Relaxed structures: amorphous SiO2/HfO2 with an oxide layer of 50% Ba and 50% Na

Each slab has the added oxide between SiO2 below and HfO2 above. Learned potentials melted, quenched and relaxed it. DFT then relaxed only its middle, for up to 12 steps.

A slab (Ba4Hf24Na4O102Si24), relaxed in r2SCAN:
158
Lattice="10.5 0 0 0 10.5 0 0 0 29" pbc="T T F"
O 3.106 8.949 5.354
O 0.48 10.253 5.383
O 5.95 8.423 5.505
O 4.925 0.256 5.835
O 8.492 9.428 5.942
Si 4.584 9.181 6.032
O 8.967 1.576 6.084
Si 1.683 9.349 6.077
O 7.892 6.78 6.18
Si 9.61 0.079 6.262
Si 7.364 8.308 6.35
O 0.907 7.991 6.471
O 6.48 2.259 6.598
O 8.209 4.13 6.774
O 10.202 5.732 6.893
Si 5.309 1.259 7.039
Si 8.014 2.541 7.006
Si 8.597 5.654 7.124
O 3.987 2.076 7.407
O 2.145 10.183 7.389
Si 0.682 6.831 7.549
O 4.511 8.769 7.626
O 10.131 0.107 7.819
O 2.105 6.207 7.921
O 7.072 8.589 7.933
O 5.833 0.377 8.302
Si 1.116 0.447 8.382
O 1.533 2.036 8.367
O 8.243 2.182 8.578
Si 3.064 2.583 8.605
Si 5.747 9.278 8.572
O 3.358 4.165 8.673
O 8.265 6.064 8.674
O 0.012 7.313 8.954
Si 2.675 5.5 9.24
Si 9.114 6.971 9.759
O 1.492 10.356 9.845
O 3.702 2.064 10.011
O 1.357 4.858 9.967
O 5.668 8.9 10.107
Si 8.486 2.296 10.206
O 9.622 3.474 10.309
O 3.477 6.438 10.251
O 8.238 8.238 10.293
O 9.234 0.981 10.936
Si 0.547 3.84 10.921
O 7.144 2.609 10.984
O 1.412 2.494 11.14
O 9.397 6.171 11.142
Si 6.81 8.279 11.112
Ba 5.585 4.61 11.289
Si 2.017 10.043 11.337
O 2.981 8.762 11.449
Si 2.971 2.21 11.467
Si 2.837 7.151 11.643
O 1.227 7.054 11.672
O 6.379 6.913 11.757
O 3.015 0.67 12.025
Na 5.946 1.153 12.256
Si 0.032 6.188 12.331
O 6.824 9.45 12.275
O 0.697 10.146 12.275
Si 9.895 0.649 12.384
O 0.486 4.594 12.361
O 3.663 3.199 12.466
O 3.527 6.41 12.844
O 10.215 2.015 13.214
O 8.989 10.254 13.395
Si 7.641 9.407 13.699
Na 2.379 4.668 13.782
O 10.181 6.543 13.813
O 6.085 4.603 13.968
Na 8.503 4.905 14.153
Ba 5.453 7.13 14.309
O 7.913 7.986 14.312
O 5.388 1.989 14.498
O 6.699 10.194 14.762
Ba 2.955 0.781 14.873
Si 10.069 2.167 14.874
Si 5.383 3.557 14.936
O 8.47 2.049 15.115
O 3.565 8.833 15.104
O 10.371 3.723 15.404
O 0.549 1.105 15.523
O 3.891 3.98 15.513
Ba 10.242 8.461 15.513
Hf 6.855 1.286 15.904
O 6.356 3.353 16.3
Hf 3.346 8.361 16.929
O 2.783 6.472 17.033
O 1.85 9.664 17.249
O 5.497 0.447 17.347
Hf 10.255 4.447 17.278
O 8.129 0.455 17.383
Hf 3.547 4.549 17.442
O 0.142 6.438 17.411
O 8.552 8.273 17.494
O 5.329 5.564 17.583
O 5.236 8.225 17.612
O 8.384 5.307 17.66
O 1.639 4.256 17.967
Hf 6.935 9.294 18.009
Hf 6.791 4.231 18.122
O 9.624 2.876 18.374
O 4.351 2.985 18.391
Hf 1.572 6.418 19.001
Hf 8.977 6.96 18.967
Hf 5.087 1.327 19.13
Hf 8.675 1.349 19.101
O 6.913 2.501 19.084
O 2.958 8.052 19.142
Hf 5.187 6.831 19.225
Hf 1.573 9.631 19.183
O 7.001 7.838 19.42
O 0.254 8.056 19.351
Na 1.309 2.678 19.515
O 3.347 0.263 19.611
O 10.399 0.284 19.609
O 3.452 5.495 19.55
O 6.849 0.048 19.65
O 6.635 5.378 19.729
O 10.353 5.419 19.678
O 1.617 1.424 21.295
O 5.119 1.423 21.298
O 8.619 1.424 21.298
O 1.62 6.675 21.304
O 5.119 6.671 21.301
O 8.622 6.675 21.301
O 1.622 4.148 21.493
O 5.121 4.145 21.495
O 8.622 4.148 21.498
O 1.622 9.396 21.496
O 5.122 9.395 21.492
O 8.62 9.396 21.495
Hf 3.373 0.009 21.778
Hf 6.872 0.011 21.781
Hf 10.37 0.011 21.779
Hf 3.372 5.262 21.783
Hf 6.871 5.26 21.783
Hf 10.371 5.263 21.785
Hf 1.621 2.673 22.881
Hf 5.12 2.673 22.884
Hf 8.621 2.673 22.884
Hf 1.62 7.925 22.888
Hf 5.121 7.924 22.885
Hf 8.62 7.924 22.885
O 3.37 1.377 23.249
O 6.872 1.377 23.255
O 10.37 1.378 23.251
O 3.371 3.819 23.308
O 6.87 3.818 23.31
O 10.374 3.818 23.308
O 3.372 6.628 23.257
O 6.871 6.628 23.254
O 10.37 6.629 23.259
O 3.372 9.07 23.309
O 6.869 9.069 23.309
O 10.37 9.072 23.308

A slab (Ba4Hf24Na4O102Si24), relaxed in r2SCAN:
158
Lattice="10.5 0 0 0 10.5 0 0 0 29" pbc="T T F"
O 5.563 3.87 5.217
O 8.309 4.967 5.231
O 2.836 3.386 5.451
O 0.028 6.51 5.49
O 0.514 9.245 5.606
O 0.252 3.848 5.714
O 1.137 1.319 5.908
Si 7.028 4.199 5.918
Si 9.777 5.136 5.952
O 6.629 0.207 6.111
O 9.182 0.542 6.13
O 7.637 2.713 6.127
Si 4.324 3.213 6.093
O 4.456 1.588 6.221
Si 1.472 2.885 6.187
Si 0.607 7.782 6.32
O 4.326 9.26 6.27
Si 0.201 0.11 6.441
Si 7.81 1.194 6.626
O 2.194 7.564 6.638
Si 5.103 0.162 6.663
O 6.644 5.121 7.213
Si 3.623 8.075 7.209
O 4.559 6.758 7.423
O 4.365 4.037 7.515
O 9.522 5.233 7.54
O 10.154 7.907 7.644
O 1.792 2.909 7.779
Si 5.218 5.362 7.982
O 0.399 10.289 8.063
O 7.838 1.337 8.228
O 5.194 0.178 8.271
O 3.38 8.829 8.635
Si 10.381 8.952 8.876
Si 9.802 5.057 9.104
Si 1.624 3.346 9.335
O 0.888 4.792 9.279
O 8.935 9.507 9.418
Si 7.834 0.228 9.511
Si 4.77 9.744 9.473
O 8.92 3.786 9.617
O 5.13 5.308 9.579
O 6.473 9.894 9.98
O 3.052 3.476 10.065
O 9.496 6.291 10.126
O 0.633 8.319 10.139
O 0.547 2.389 10.198
O 8.587 1.249 10.61
Si 9.46 2.647 10.642
Si 4.296 4.388 10.705
O 4 10.191 10.77
Si 0.04 7.102 11.106
O 5.357 3.536 11.497
Na 10.338 10.294 11.487
O 3.6 5.453 11.696
O 1.124 6.158 11.798
O 2.861 7.993 11.765
Si 3.095 9.574 12.01
O 9.35 3.26 12.13
O 1.829 10.461 12.24
O 9.666 7.802 12.254
Si 2.631 6.522 12.432
Ba 7.076 5.504 12.563
O 5.788 7.615 12.559
Na 1.797 1.943 13.148
O 4.121 9.646 13.29
O 6.601 10.136 13.28
O 9.282 10 13.434
Si 5.553 8.839 13.516
Ba 5.124 2.016 13.567
O 7.984 1.786 13.742
Si 9.207 2.95 13.784
Si 9.604 8.394 13.798
Si 7.926 0.184 14.011
O 2.711 6.461 14.013
O 0.052 2.338 14.314
O 8.762 4.345 14.473
O 8.315 7.685 14.455
O 6.036 4.167 14.647
O 0.419 8.351 14.682
Na 2.722 8.648 14.873
O 2.913 1.274 15.013
Na 4.732 6.041 15.072
O 5.525 8.443 15.086
O 7.929 10.254 15.573
Ba 0.269 0.499 15.996
Ba 0.211 5.973 16.017
O 5.565 1.225 16.087
Hf 7.299 4.264 16.167
Hf 7.232 8.058 16.211
O 6.742 6.215 16.39
O 8.293 2.41 16.485
Hf 3.663 1.289 16.752
Hf 7.23 0.972 17.115
O 9.059 7.959 17.128
O 2.515 2.731 17.446
O 2.477 10.338 17.529
O 6.001 3.588 17.644
O 8.954 4.842 17.553
O 6.448 9.398 17.778
O 9.085 10.493 18.09
O 1.979 5.189 18.356
O 4.755 1.244 18.806
O 2.063 8.02 18.952
Hf 8.929 8.327 19.032
Hf 1.984 3.3 19.191
O 7.217 1.39 19.287
O 0.752 1.545 19.418
Hf 5.722 3.011 19.413
Hf 8.836 5.233 19.445
O 7.715 6.831 19.373
Hf 2.084 9.912 19.391
O 10.249 6.827 19.534
Hf 5.764 10.143 19.518
Hf 9.382 0.855 19.776
Hf 1.598 6.356 19.815
O 0.078 9.549 20.048
O 3.813 3.646 20.06
O 7.396 3.949 20.141
O 0.341 4.271 20.122
O 3.936 9.454 20.109
O 7.591 9.479 20.183
O 2.103 0.163 21.735
O 5.608 0.161 21.734
O 9.107 0.164 21.735
O 2.112 5.413 21.748
O 5.611 5.412 21.748
O 9.114 5.418 21.754
O 2.107 2.886 21.939
O 5.61 2.886 21.937
O 9.11 2.89 21.943
O 2.112 8.133 21.932
O 5.61 8.131 21.933
O 9.111 8.136 21.94
Hf 0.36 4.004 22.236
Hf 3.86 4.001 22.228
Hf 7.36 4.004 22.233
Hf 3.861 9.25 22.214
Hf 7.359 9.249 22.218
Hf 0.362 9.252 22.216
Hf 2.107 1.411 23.323
Hf 5.608 1.411 23.321
Hf 9.107 1.411 23.324
Hf 2.113 6.667 23.33
Hf 5.611 6.665 23.331
Hf 9.113 6.668 23.337
O 0.355 0.117 23.692
O 3.858 0.118 23.686
O 7.357 0.117 23.691
O 0.368 5.371 23.711
O 3.863 5.37 23.703
O 7.361 5.37 23.708
O 0.358 2.558 23.757
O 3.858 2.559 23.752
O 7.357 2.559 23.756
O 0.365 7.814 23.75
O 3.861 7.815 23.751
O 7.359 7.813 23.752

A slab (Ba4Hf24Na4O102Si24), relaxed in r2SCAN:
158
Lattice="10.5 0 0 0 10.5 0 0 0 29" pbc="T T F"
O 8.124 0.929 5.268
O 7.974 6.078 5.412
O 0.269 1.223 5.54
O 9.106 3.44 5.468
O 7.489 8.835 5.485
O 5.513 0.102 5.581
Si 9.298 1.867 5.906
Si 7.098 10.354 5.929
O 2.879 0.58 6.08
O 4.642 2.486 6.173
Si 8.251 4.642 6.19
O 5.643 7.14 6.205
Si 7.268 7.373 6.165
O 1.047 9.253 6.344
O 6.774 4.021 6.39
O 4.247 4.987 6.427
Si 1.318 0.357 6.46
Si 4.408 0.924 6.464
O 2.831 7.26 6.524
Si 4.265 6.544 6.847
Si 5.257 3.793 6.859
Si 1.547 7.996 7.251
O 7.22 0.104 7.541
O 9.171 1.807 7.526
O 0.276 7.023 7.533
O 9.016 5.047 7.579
O 8.074 7.434 7.599
O 1.049 0.831 7.997
O 4.71 0.629 8.054
Si 9.333 6.546 8.153
O 5.75 8.758 8.358
O 5.366 3.629 8.472
O 4.401 6.579 8.469
Si 6.03 10.327 8.595
Si 10.263 1.562 8.678
O 2.059 8.61 8.658
O 2.837 3.448 9.031
O 0.179 3.102 9.168
Si 5.163 7.648 9.4
Si 4.31 3.195 9.639
O 9.3 6.533 9.77
O 6.556 0.207 10.027
O 9.783 0.802 9.992
Si 1.525 3.511 10.003
Si 2.562 8.721 10.195
Na 8.76 4.142 10.328
O 6.209 6.85 10.307
O 4.158 8.482 10.335
O 4.152 1.724 10.351
O 1.333 4.949 10.681
O 2.37 10.235 10.73
O 4.767 4.14 10.876
O 9.802 8.909 10.89
O 1.718 2.329 11.081
O 1.911 7.538 11.062
O 6.975 2.576 11.184
Si 9.396 7.396 11.199
Si 2.857 1.191 11.256
Si 6.92 0.932 11.407
Si 9.799 10.475 11.455
Si 1.461 6.141 11.835
Si 5.951 3.683 11.887
Si 6.55 6.646 11.9
O 8.271 0.32 11.988
O 8.01 7.357 12.011
O 6.879 5 12.091
O 10.378 6.521 12.133
O 5.798 0.578 12.48
O 0.291 0.288 12.61
O 3.322 1.212 12.791
O 5.59 7.153 13.002
O 2.266 5.852 13.134
O 5.322 3.01 13.209
Si 4.799 1.44 13.475
Ba 3.151 8.247 14.074
Ba 6.633 9.335 14.616
O 4.854 0.74 14.856
Na 10.084 7.216 15.208
Na 2.757 4.262 15.34
Ba 6.356 5.305 15.273
Ba 10.113 0.943 15.381
O 4.962 7.856 15.71
O 1.377 8.306 15.68
O 8.367 3.158 15.766
O 8.612 8.771 15.792
O 4.823 3.562 16.026
O 1.504 2.463 16.185
Na 3.392 1.201 16.309
O 3.126 6.98 17.519
O 6.481 9.751 17.532
O 10.195 4.583 17.64
O 6.812 7.226 17.566
O 10.069 7.233 17.58
Hf 4.873 8.188 17.64
Hf 1.432 8.27 17.632
O 3.169 9.611 17.602
O 10.359 9.818 17.622
Hf 8.423 3.427 17.657
O 6.703 4.662 17.673
Hf 8.44 8.504 17.752
Hf 5.086 3.339 17.933
O 3.059 4.161 17.892
Hf 1.2 3.215 17.975
O 9.81 2.01 18.133
O 6.93 2.176 18.371
O 4.512 1.468 18.502
Hf 6.462 0.41 19.114
O 1.628 1.573 19.096
Hf 10.334 0.428 19.23
Hf 3.111 5.755 19.194
Hf 10.132 5.915 19.234
Hf 3.137 0.221 19.277
Hf 6.759 5.965 19.261
O 1.407 6.93 19.326
O 4.911 6.914 19.284
O 8.438 7.134 19.506
O 8.375 10.021 19.475
O 1.31 4.439 19.743
O 4.941 4.421 19.697
O 8.421 4.518 19.663
O 1.406 9.599 19.698
O 4.895 9.669 19.722
O 3.146 0.373 21.349
O 6.646 0.374 21.352
O 10.146 0.366 21.353
O 3.147 5.625 21.354
O 6.645 5.626 21.357
O 10.15 5.616 21.357
O 6.65 3.1 21.545
O 10.148 3.091 21.547
O 10.146 8.34 21.538
O 3.147 3.099 21.55
O 3.147 8.347 21.552
O 6.646 8.347 21.55
Hf 1.397 4.212 21.839
Hf 4.898 4.216 21.835
Hf 8.4 4.214 21.838
Hf 1.395 9.461 21.831
Hf 4.896 9.464 21.837
Hf 8.397 9.463 21.832
Hf 3.146 1.626 22.935
Hf 6.647 1.63 22.934
Hf 10.146 1.623 22.938
Hf 3.146 6.876 22.941
Hf 6.646 6.879 22.941
Hf 10.147 6.878 22.936
O 1.395 0.331 23.303
O 4.894 0.336 23.306
O 8.396 0.333 23.305
O 1.399 5.583 23.311
O 4.895 5.585 23.309
O 8.397 5.585 23.31
O 1.395 2.772 23.367
O 4.899 2.776 23.36
O 8.397 2.775 23.364
O 1.391 8.025 23.362
O 4.897 8.027 23.369
O 8.4 8.027 23.361

A slab (Ba4Hf24Na4O102Si24), relaxed in r2SCAN:
158
Lattice="10.5 0 0 0 10.5 0 0 0 29" pbc="T T F"
O 7.371 4.934 5.306
O 4.651 5.591 5.278
O 9.384 2.866 5.548
O 2.756 3.813 5.514
O 6.246 7.569 5.493
O 1.428 1.684 5.553
O 9.777 0.232 5.818
Si 6.162 5.963 5.795
O 4.251 1.66 5.98
Si 10.389 1.69 6.122
Si 8.045 3.649 6.135
Si 3.29 5.213 6.097
O 2.093 6.323 6.109
O 6.211 10.37 6.119
Si 2.782 2.344 6.202
O 6.855 2.518 6.158
O 8.3 8.687 6.266
Si 6.706 8.83 6.439
O 0.492 8.458 6.456
Si 5.757 1.38 6.593
Si 9.676 9.382 6.702
Si 1.117 7.121 7.148
O 6.214 5.723 7.401
O 8.59 4.231 7.574
O 3.717 4.89 7.627
O 10.267 6.33 7.634
O 10.495 1.789 7.753
O 2.528 2.356 7.821
O 6.161 8.542 7.936
O 5.701 1.542 8.206
O 9.468 9.701 8.272
O 0.676 4.146 8.438
Si 9.78 4.975 8.4
Si 5.046 5.304 8.432
O 2.06 7.514 8.419
Si 1.121 2.605 8.595
O 5.705 4.038 9.187
Si 6.06 2.482 9.466
O 4.609 6.362 9.534
Si 6.674 8.955 9.467
O 8.081 8.114 9.787
Si 9.389 9.118 9.76
O 7.036 10.462 9.836
O 7.626 2.314 9.867
O 9.335 5.217 9.929
Si 1.634 7.54 9.99
O 1.144 2.109 10.131
O 0.311 8.461 10.209
O 5.492 8.547 10.514
O 1.237 6.125 10.637
O 5.165 2.121 10.789
Si 4.453 7.312 10.815
O 2.961 8.078 10.771
Si 8.083 1.024 10.852
O 9.212 10.257 10.886
Si 10.338 5.47 11.243
Si 0.372 2.454 11.535
O 9.337 2.017 11.589
Na 7.337 5.546 11.613
O 0.413 4.049 11.792
O 7.072 1.093 12.191
O 4.712 6.682 12.223
Si 5.9 2.282 12.277
O 9.512 6.296 12.285
O 6.504 3.708 12.648
Na 9.69 8.444 12.644
Ba 4.287 9.982 12.652
O 1.244 1.781 12.752
O 4.763 1.859 13.339
Na 8.401 2.554 13.64
Ba 3.921 4.583 13.601
O 6.141 9.258 14.062
O 8.979 9.709 14.24
Si 1.322 2.182 14.352
O 1.781 3.644 14.681
Si 7.42 9.799 14.791
O 2.338 1.052 15.038
O 10.354 1.9 15.042
O 7.554 0.918 15.254
Hf 9.48 0.353 15.892
Ba 5.153 1.692 15.949
O 4.547 4.213 16
Na 6.439 7.02 16.136
O 0.772 9.708 16.104
O 7.688 9.097 16.26
Si 2.201 10.491 16.287
O 3.677 9.853 16.378
Ba 0.683 4.098 17.269
O 8.878 2.649 17.744
O 1.9 0.603 17.787
O 9.382 0.12 17.926
Hf 4.264 4.473 17.91
O 2.681 5.724 17.864
O 9.088 5.398 17.977
O 6.114 5.51 17.966
O 5.831 8.134 17.991
O 5.97 0.144 18.053
O 9.442 8.117 18.072
O 2.392 8.445 18.197
O 5.813 2.939 18.3
Hf 7.644 9.216 18.32
Hf 4.254 9.325 18.386
O 3.148 2.891 18.487
Hf 7.62 4.087 18.502
Hf 0.563 9.262 18.456
Hf 9.359 1.584 19.475
O 0.534 2.648 19.52
Hf 9.454 6.624 19.544
Hf 6.057 1.426 19.592
Hf 2.189 1.608 19.583
Hf 2.379 6.749 19.563
Hf 5.887 6.744 19.607
O 7.631 7.842 19.788
O 4.103 0.36 19.87
O 0.635 7.893 19.894
O 4.183 7.937 19.879
O 0.603 0.113 19.999
O 7.684 0.105 19.953
O 7.701 2.663 20.008
O 0.688 5.443 19.981
O 4.239 5.351 19.988
O 7.633 5.346 20.1
O 2.403 1.279 21.688
O 5.898 1.278 21.682
O 9.407 1.281 21.68
O 2.404 6.528 21.684
O 5.901 6.529 21.684
O 9.404 6.532 21.682
O 2.402 4.006 21.878
O 5.899 4.007 21.873
O 9.4 4.009 21.875
O 2.404 9.255 21.876
O 5.9 9.257 21.88
O 9.403 9.261 21.876
Hf 0.651 5.126 22.168
Hf 4.15 5.127 22.169
Hf 7.65 5.126 22.167
Hf 0.655 10.377 22.169
Hf 4.151 10.375 22.173
Hf 7.651 10.374 22.167
Hf 2.401 2.542 23.27
Hf 5.899 2.54 23.263
Hf 9.401 2.54 23.262
Hf 2.402 7.791 23.267
Hf 5.901 7.79 23.268
Hf 9.402 7.793 23.264
O 0.651 1.251 23.639
O 4.152 1.252 23.642
O 7.652 1.251 23.633
O 0.652 6.503 23.636
O 4.151 6.501 23.639
O 7.653 6.501 23.636
O 0.649 3.692 23.693
O 4.151 3.693 23.695
O 7.648 3.69 23.689
O 0.652 8.944 23.694
O 4.15 8.942 23.7
O 7.652 8.942 23.693

A slab (Ba4Hf24Na4O102Si24), relaxed in r2SCAN:
158
Lattice="10.5 0 0 0 10.5 0 0 0 29" pbc="T T F"
O 0.847 8.879 5.179
O 0.932 1.259 5.395
O 0.265 6.257 5.506
O 2.784 7.264 5.522
Si 1.23 7.497 5.949
Si 0.783 10.255 6.03
O 1.045 3.868 6.1
O 5.348 8.243 6.132
O 8.918 4.305 6.168
O 4.71 5.647 6.259
Si 10.377 4.962 6.413
Si 4.135 7.156 6.378
Si 1.398 2.364 6.524
O 9.794 10.191 6.627
O 8.168 1.87 6.75
O 2.973 2.084 6.826
O 4.761 0.127 6.916
O 6.418 3.913 6.946
O 2.071 10.156 7.049
Si 7.937 3.423 7.123
O 7.31 9.97 7.131
Si 5.804 9.42 7.2
Si 8.584 0.428 7.374
Si 3.33 0.616 7.455
Si 5.347 4.935 7.575
O 1.03 7.616 7.579
O 0.608 2.029 7.905
O 3.703 7.353 7.937
O 10.328 5.417 7.975
O 4.253 4.157 8.484
O 5.888 6.121 8.597
O 8.192 3.64 8.697
Si 0.256 6.779 8.744
O 5.713 8.797 8.703
O 9.165 0.664 8.896
Si 4.938 7.411 8.994
O 3.46 0.611 9.063
Si 10.439 1.555 9.302
O 9.573 7.721 9.382
O 1.239 6.346 9.993
O 1.085 0.745 10.092
Si 4.146 3.71 10.061
O 2.779 2.844 10.217
Si 8.828 3.86 10.159
Si 2.654 1.244 10.349
O 9.993 2.735 10.301
O 5.416 2.77 10.47
O 9.528 5.266 10.477
O 4.456 7.445 10.512
Si 9.047 7.907 10.946
O 3.968 4.962 11.049
Ba 2.051 8.771 10.97
O 8.9 9.488 11.189
O 7.529 1.242 11.293
O 7.688 3.749 11.284
Si 0.339 5.784 11.337
O 7.699 7.178 11.433
Si 6.605 2.568 11.605
O 3.056 0.506 11.673
Si 4.225 6.384 11.788
O 10.303 7.307 11.848
Si 8.088 0.005 12.189
O 0.831 4.799 12.42
O 5.621 6.163 12.582
O 3.037 7.083 12.568
Na 4.824 0.624 12.819
O 6.721 9.857 12.758
Si 7.178 6.584 12.883
O 6.034 2.547 13.077
O 9.111 0.328 13.396
O 8.005 5.418 13.56
Ba 9.723 3.392 13.907
O 7.105 7.755 14.028
Na 5.861 4.448 14.18
Si 6.365 9.211 14.259
O 4.812 9.546 14.426
Ba 2.655 8.118 15.021
O 3.967 5.938 15.159
Na 9.199 6.555 15.246
O 7.262 10.019 15.359
Hf 9.289 10.116 15.373
O 10.436 8.518 15.636
Na 2.529 4.274 15.72
O 0.277 4.786 15.714
O 10.223 1.248 15.819
Si 5.047 6.293 16.257
O 5.698 7.769 16.287
O 6.083 5.054 16.42
Ba 5.251 1.117 16.522
O 1.54 6.702 17.432
O 1.329 2.922 17.541
O 3.888 3.167 17.491
O 3.777 9.729 17.545
O 9.118 9.902 17.514
Hf 0.206 4.761 17.636
O 9.384 6.516 17.614
O 9.313 3.155 17.67
O 1.173 10.08 17.671
Hf 0.063 1.371 17.846
O 4.367 6.362 17.808
Hf 0.225 8.259 17.835
Hf 5.304 8.554 18.126
O 6.522 2.642 18.237
Hf 5.39 4.29 18.193
O 6.362 10.257 18.327
O 6.97 7.973 19.143
Hf 2.687 2.925 19.168
Hf 8.129 3.153 19.236
O 1.652 4.811 19.194
Hf 2.73 6.521 19.169
Hf 8.048 9.844 19.203
Hf 2.628 10.111 19.207
O 6.973 4.951 19.275
Hf 8.269 6.467 19.279
O 1.604 8.243 19.404
O 9.064 1.225 19.531
O 1.395 1.3 19.465
O 9.457 8.272 19.636
O 3.935 1.245 19.664
O 4.121 4.645 19.738
O 9.47 4.771 19.704
O 4.124 8.228 19.722
O 2.933 2.999 21.346
O 8.18 2.997 21.342
O 2.928 6.49 21.348
O 8.177 6.49 21.349
O 2.931 9.989 21.349
O 8.18 9.987 21.348
O 0.206 2.993 21.542
O 5.457 2.992 21.538
O 5.454 6.491 21.545
O 0.205 9.99 21.546
O 5.455 9.991 21.542
O 0.203 6.492 21.551
Hf 4.343 1.242 21.831
Hf 9.594 1.242 21.829
Hf 4.34 4.741 21.831
Hf 9.59 4.741 21.835
Hf 4.34 8.239 21.832
Hf 9.591 8.241 21.838
Hf 1.678 2.992 22.93
Hf 6.928 2.992 22.926
Hf 1.677 6.49 22.934
Hf 6.926 6.49 22.933
Hf 1.676 9.99 22.933
Hf 6.926 9.99 22.93
O 2.971 1.244 23.301
O 8.219 1.244 23.296
O 2.969 4.741 23.304
O 8.219 4.74 23.306
O 2.968 8.24 23.303
O 8.218 8.241 23.308
O 0.53 1.242 23.356
O 5.78 1.243 23.356
O 0.528 4.74 23.362
O 5.778 4.74 23.356
O 0.528 8.243 23.366
O 5.777 8.242 23.358
